Relaxed structures: InOBr on TiNBr

In the stack, the two sheets are strained by up to about 3% to share a cell.

The stack (Br34In16N18O16Ti18), relaxed in r2SCAN+rVV10:
102
Lattice="10.849 0 0 -4.2559 10.8951 0 0 0 28.7952" pbc="T T F"
Br 6.997 0.605 7
Br -0.71 1.816 7
Br 2.434 3.027 7
Br 5.578 4.237 7
Br -2.128 5.448 7
Br 1.015 6.658 7
Br 4.159 7.868 7
Br -3.546 9.079 7
Br -0.403 10.29 7
Ti 5.425 0 8.979
Ti 8.568 1.211 8.98
Ti 0.862 2.421 8.98
Ti 4.005 3.632 8.978
Ti 7.149 4.843 8.981
Ti -0.556 6.053 8.981
Ti 2.588 7.264 8.979
Ti 5.731 8.474 8.98
Ti -1.975 9.684 8.98
N 1.571 0.605 9.403
N 4.715 1.816 9.4
N 7.86 3.027 9.402
N 0.154 4.237 9.404
N 3.296 5.448 9.403
N 6.44 6.658 9.403
N -1.266 7.869 9.402
N 1.879 9.08 9.401
N 5.022 10.29 9.404
N 6.996 0.605 10.079
N -0.709 1.816 10.079
N 2.435 3.027 10.078
N 5.577 4.237 10.078
N -2.128 5.447 10.078
N 1.017 6.658 10.078
N 4.158 7.869 10.078
N -3.546 9.079 10.078
N -0.402 10.29 10.078
Ti 0 0 10.502
Ti 3.144 1.211 10.499
Ti 6.286 2.421 10.497
Ti -1.418 3.632 10.501
Ti 1.725 4.843 10.502
Ti 4.868 6.053 10.501
Ti -2.837 7.264 10.5
Ti 0.308 8.474 10.499
Ti 3.449 9.685 10.501
Br 1.573 0.609 12.485
Br 4.718 1.819 12.463
Br 7.86 3.02 12.477
Br 0.15 4.237 12.487
Br 3.299 5.45 12.484
Br 6.446 6.657 12.479
Br -1.27 7.873 12.477
Br 1.872 9.075 12.473
Br 5.021 10.288 12.488
Br 4.522 1.528 15.908
Br 9.949 1.533 15.881
Br 2.105 4.251 15.888
Br 7.527 4.262 15.891
Br -0.31 6.975 15.89
Br 5.103 6.982 15.89
Br -2.736 9.699 15.885
Br 2.693 9.708 15.897
In 0.31 0.17 17.842
In 5.735 0.169 17.847
In 3.313 2.895 17.845
In 8.74 2.893 17.843
In 0.894 5.617 17.843
In 6.319 5.617 17.844
In -1.526 8.341 17.843
In 3.899 8.341 17.844
O 1.811 1.531 18.51
O 7.237 1.532 18.51
O -0.608 4.255 18.509
O 4.816 4.256 18.51
O 2.396 6.979 18.51
O 7.821 6.979 18.509
O -0.024 9.702 18.51
O 5.401 9.703 18.509
O 4.524 1.532 19.175
O 9.949 1.532 19.171
O 2.104 4.256 19.172
O 7.529 4.255 19.173
O -0.317 6.979 19.172
O 5.109 6.979 19.172
O -2.736 9.703 19.171
O 2.688 9.703 19.173
In 3.022 0.17 19.839
In 8.446 0.17 19.838
In 0.602 2.894 19.839
In 6.026 2.894 19.839
In -1.819 5.617 19.839
In 3.606 5.618 19.838
In 1.186 8.341 19.839
In 6.61 8.341 19.839
Br 1.812 1.532 21.791
Br 7.237 1.532 21.791
Br -0.608 4.256 21.791
Br 4.817 4.256 21.792
Br 2.397 6.979 21.791
Br 7.821 6.98 21.791
Br -0.023 9.703 21.792
Br 5.401 9.703 21.791
